Relaxed structures: P-4m2 Ga2AsP(100) [zincblende (110)] on C2/c ZrMo2O8(001)

2 cells of Ga2AsP(100) on 1 of ZrMo2O8(001), with [011] along [1-10]; the film is strained by +3.2% and +0.4% in the plane and −1.0% along its normal. The learned potential PET-MAD placed the film on the substrate, for up to three pairs of terminations. DFT then relaxed up to 6 Å on each side of the interface, with the rest of the substrate held and the rest of the film rigid, and the same atoms of each slab alone.

The interface (12 As, 24 Ga, 12 Mo, 48 O, 12 P and 6 Zr atoms), relaxed in r2SCAN+rVV10:
114
Lattice="6.9537 0 0 2.5202 6.481 0 0 0 56" pbc="T T F"
O 4.474 0.001 7.356
O 7.08 1.477 7.525
O 8.525 4.081 8.142
O 5.857 3.843 8.309
O 4.037 5.753 8.327
Mo 7.239 2.905 8.624
Zr 8.943 6.142 8.593
Mo 5.728 6.415 8.603
O 2.803 1.538 8.981
O 6.605 1.325 9.842
O 7.09 5.941 9.796
O 7.4 3.368 10.576
O 2.419 5.29 10.614
O 3.978 3.043 11.212
O 5.205 5.462 11.402
Mo 6.64 1.821 11.733
Mo 3.69 4.602 11.77
Zr 7.308 5.13 11.764
O 5.271 0.741 12.03
O 0.993 0.944 12.331
O 6.466 3.333 12.82
O 2.004 4.552 12.933
O 4.188 4.441 13.708
O 6.68 5.66 13.821
O 2.688 1.522 14.37
O 5.378 1.754 14.642
Mo 2.485 4.364 14.848
Mo 4.015 0.654 14.946
Zr 5.841 3.804 14.897
O 7.919 3.492 15.153
O 9.11 5.916 15.424
O 3.807 3.694 15.974
O 5.846 5.575 16.087
O 4.014 1.17 16.862
O 6.053 3.051 16.975
O 0.75 0.829 17.525
O 1.94 3.253 17.796
Mo 5.845 6.091 18.003
Mo 7.375 2.381 18.101
Zr 4.019 2.941 18.052
O 4.482 4.991 18.307
O 7.172 5.223 18.578
O 3.18 1.085 19.128
O 5.671 2.304 19.241
O 0.902 2.193 20.016
O 3.394 3.412 20.129
O 8.861 5.841 20.587
O 4.584 5.999 20.892
Zr 2.548 1.58 21.172
Mo 6.166 2.162 21.177
Mo 3.196 4.944 21.197
O 4.653 1.293 21.679
O 5.887 3.732 21.707
O 7.444 1.502 22.293
O 2.41 3.392 22.307
O 2.695 0.777 23.142
O 3.214 5.442 23.093
O 7.267 5.228 23.731
Mo 4.288 0.345 24.107
Mo 2.633 3.805 24.196
Zr 0.97 0.652 24.419
O 5.934 1.051 24.483
O 4.024 2.867 24.465
O 1.337 2.717 24.727
O 2.842 5.174 25.445
O 3.325 0.256 25.547
P 5.651 4.16 26.978
P 0.811 0.933 27.201
Ga 3.515 5.072 27.339
Ga 5.693 1.937 27.524
As 4.227 0.833 29.05
As 2.037 4.148 29.022
Ga 6.645 4.86 28.993
Ga 1.975 1.735 29.071
P 0.791 0.901 30.977
Ga 5.497 1.734 30.98
P 5.524 4.131 30.978
Ga 3.279 4.982 30.968
As 4.26 0.896 32.908
Ga 1.934 1.687 32.907
As 2.044 4.136 32.908
Ga 6.67 4.927 32.907
P 0.791 0.885 34.843
Ga 5.501 1.724 34.845
P 5.528 4.126 34.843
Ga 3.284 4.965 34.845
As 4.26 0.896 36.781
Ga 1.934 1.687 36.78
As 2.044 4.136 36.781
Ga 6.67 4.927 36.78
P 0.791 0.885 38.716
Ga 5.501 1.724 38.718
P 5.528 4.126 38.716
Ga 3.284 4.965 38.718
As 4.26 0.896 40.654
Ga 1.934 1.687 40.653
As 2.044 4.136 40.654
Ga 6.67 4.927 40.653
P 0.791 0.885 42.589
Ga 5.501 1.724 42.591
P 5.528 4.126 42.589
Ga 3.284 4.965 42.591
Ga 1.956 1.692 44.501
Ga 6.693 4.933 44.501
As 4.292 0.911 44.552
As 2.075 4.152 44.552
P 0.782 0.897 46.436
P 5.519 4.137 46.436
Ga 5.491 1.739 46.565
Ga 3.274 4.98 46.565
Ga 2.279 1.928 47.917
Ga 7.016 5.169 47.917
As 4.378 0.986 48.64
As 2.161 4.226 48.64

The strained slab of P-4m2 Ga2AsP(100) [zincblende (110)] alone (12 As, 24 Ga and 12 P atoms), relaxed in r2SCAN+rVV10:
48
Lattice="6.9537 0 0 2.5202 6.481 0 0 0 35.84" pbc="T T F"
P 0.885 0.986 7.089
P 5.623 4.226 7.088
Ga 5.784 1.957 7.625
Ga 3.567 5.197 7.624
As 4.232 0.902 9.14
Ga 1.916 1.697 9.107
As 2.016 4.142 9.139
Ga 6.654 4.938 9.106
P 0.778 0.922 11.085
Ga 5.478 1.758 11.092
P 5.516 4.162 11.084
Ga 3.262 4.999 11.091
As 4.238 0.92 13.02
Ga 1.911 1.711 13.018
As 2.021 4.16 13.02
Ga 6.648 4.951 13.018
P 0.768 0.91 14.955
Ga 5.478 1.748 14.957
P 5.505 4.15 14.955
Ga 3.261 4.989 14.957
As 4.238 0.92 16.893
Ga 1.911 1.711 16.892
As 2.021 4.16 16.893
Ga 6.648 4.951 16.892
P 0.768 0.91 18.828
Ga 5.478 1.748 18.83
P 5.505 4.15 18.828
Ga 3.261 4.989 18.83
As 4.238 0.92 20.766
Ga 1.911 1.711 20.765
As 2.021 4.16 20.766
Ga 6.648 4.951 20.765
P 0.768 0.91 22.701
Ga 5.478 1.748 22.703
P 5.505 4.15 22.701
Ga 3.261 4.989 22.703
Ga 1.934 1.717 24.612
Ga 6.671 4.957 24.612
As 4.269 0.936 24.663
As 2.052 4.176 24.663
P 0.759 0.921 26.548
P 5.496 4.161 26.548
Ga 5.468 1.763 26.677
Ga 3.251 5.004 26.677
Ga 2.257 1.952 28.029
Ga 6.994 5.193 28.029
As 4.355 1.01 28.752
As 2.139 4.25 28.752

The interface (12 As, 24 Ga, 12 Mo, 48 O, 12 P and 6 Zr atoms), relaxed in r2SCAN+rVV10:
114
Lattice="6.9537 0 0 2.5202 6.481 0 0 0 56" pbc="T T F"
O 4.474 0.001 7.391
O 7.08 1.477 7.56
O 8.525 4.081 8.178
O 5.857 3.843 8.344
O 4.037 5.753 8.363
Zr 8.943 6.142 8.628
Mo 5.728 6.415 8.638
Mo 7.239 2.905 8.659
O 2.803 1.538 9.016
O 7.09 5.941 9.831
O 6.605 1.325 9.877
O 7.4 3.368 10.611
O 2.419 5.29 10.649
O 3.978 3.043 11.247
O 5.205 5.462 11.437
Mo 6.64 1.821 11.768
Mo 3.69 4.602 11.805
Zr 7.308 5.13 11.8
O 5.271 0.741 12.065
O 0.993 0.944 12.366
O 6.466 3.333 12.855
O 2.004 4.552 12.968
O 4.188 4.441 13.743
O 6.68 5.66 13.856
O 2.688 1.522 14.406
O 5.378 1.754 14.677
Zr 5.841 3.804 14.933
Mo 2.485 4.364 14.883
Mo 4.015 0.654 14.982
O 7.919 3.492 15.188
O 9.11 5.916 15.459
O 3.807 3.694 16.009
O 5.846 5.575 16.122
O 4.014 1.17 16.897
O 6.053 3.051 17.01
O 0.75 0.829 17.56
O 1.94 3.253 17.831
Mo 5.845 6.091 18.038
Mo 7.375 2.381 18.136
Zr 4.019 2.941 18.087
O 4.482 4.991 18.342
O 7.172 5.223 18.614
O 3.18 1.085 19.163
O 5.671 2.304 19.276
O 0.902 2.193 20.052
O 3.394 3.412 20.165
O 8.929 5.858 20.575
O 4.648 5.966 21.026
Zr 2.55 1.569 21.235
Mo 6.164 2.104 21.196
Mo 3.218 4.931 21.24
O 4.617 1.258 21.612
O 5.908 3.652 21.785
O 0.581 1.442 22.26
O 2.437 3.374 22.351
O 3.115 5.465 23.118
O 2.703 0.761 23.507
O 7.28 5.332 23.991
O 5.844 1.365 24.124
Mo 2.464 3.888 24.264
Mo 4.325 0.457 24.392
Zr 0.769 0.704 24.375
O 1.164 2.773 24.707
O 3.843 2.982 24.663
O 2.624 5.304 25.47
O 4.165 0.59 26.127
As 5.429 4.169 26.932
As 0.635 1.04 27.187
Ga 5.258 1.808 27.491
Ga 3.282 5.132 27.467
Ga 6.485 4.978 29.009
Ga 1.848 1.883 29.124
P 1.826 4.243 29.114
P 4.013 0.902 29.233
As 0.576 0.981 31.039
As 5.312 4.201 31.039
Ga 5.205 1.755 31.1
Ga 2.987 5.004 31.064
P 4.04 0.965 32.995
Ga 1.792 1.81 32.997
P 1.824 4.205 32.995
Ga 6.529 5.051 32.997
As 0.571 0.954 34.933
Ga 5.201 1.74 34.931
As 5.308 4.195 34.933
Ga 2.985 4.98 34.931
P 4.04 0.965 36.868
Ga 1.792 1.81 36.87
P 1.824 4.205 36.868
Ga 6.529 5.051 36.87
As 0.571 0.954 38.806
Ga 5.201 1.74 38.805
As 5.308 4.195 38.806
Ga 2.985 4.98 38.805
P 4.04 0.965 40.741
Ga 1.792 1.81 40.743
P 1.824 4.205 40.741
Ga 6.529 5.051 40.743
As 0.571 0.954 42.679
Ga 5.201 1.74 42.678
As 5.308 4.195 42.679
Ga 2.985 4.98 42.678
P 4.064 0.96 44.613
Ga 1.809 1.796 44.607
P 1.847 4.201 44.613
Ga 6.546 5.037 44.607
As 0.565 0.937 46.559
Ga 5.203 1.732 46.591
As 5.302 4.177 46.559
Ga 2.986 4.973 46.591
Ga 2.116 1.991 48.074
Ga 6.853 5.231 48.074
P 4.172 1.02 48.608
P 1.956 4.26 48.608

The strained slab of P-4m2 Ga2AsP(100) [zincblende (110)] alone (12 As, 24 Ga and 12 P atoms), relaxed in r2SCAN+rVV10:
48
Lattice="6.9537 0 0 2.5202 6.481 0 0 0 35.84" pbc="T T F"
As 0.697 1.06 7.089
As 5.433 4.302 7.089
Ga 5.551 2.004 7.813
Ga 3.333 5.244 7.811
Ga 1.801 1.825 9.164
Ga 6.538 5.065 9.164
P 4.046 0.982 9.293
P 1.83 4.223 9.292
As 0.595 1.007 11.178
Ga 5.214 1.788 11.228
As 5.332 4.248 11.178
Ga 2.997 5.029 11.227
P 4.038 0.994 13.138
Ga 1.79 1.839 13.14
P 1.822 4.235 13.138
Ga 6.527 5.08 13.14
As 0.569 0.984 15.076
Ga 5.199 1.769 15.075
As 5.306 4.224 15.076
Ga 2.983 5.009 15.075
P 4.038 0.994 17.011
Ga 1.79 1.839 17.013
P 1.822 4.235 17.011
Ga 6.527 5.08 17.013
As 0.569 0.984 18.949
Ga 5.199 1.769 18.948
As 5.306 4.224 18.949
Ga 2.983 5.009 18.948
P 4.038 0.994 20.884
Ga 1.79 1.839 20.886
P 1.822 4.235 20.884
Ga 6.527 5.08 20.886
As 0.569 0.984 22.823
Ga 5.199 1.769 22.821
As 5.306 4.224 22.823
Ga 2.983 5.009 22.821
P 4.062 0.989 24.756
Ga 1.807 1.826 24.75
P 1.845 4.23 24.756
Ga 6.544 5.066 24.75
As 0.563 0.966 26.703
Ga 5.201 1.761 26.734
As 5.3 4.206 26.703
Ga 2.984 5.002 26.734
Ga 2.114 2.02 28.217
Ga 6.851 5.26 28.217
P 4.17 1.049 28.751
P 1.954 4.289 28.751
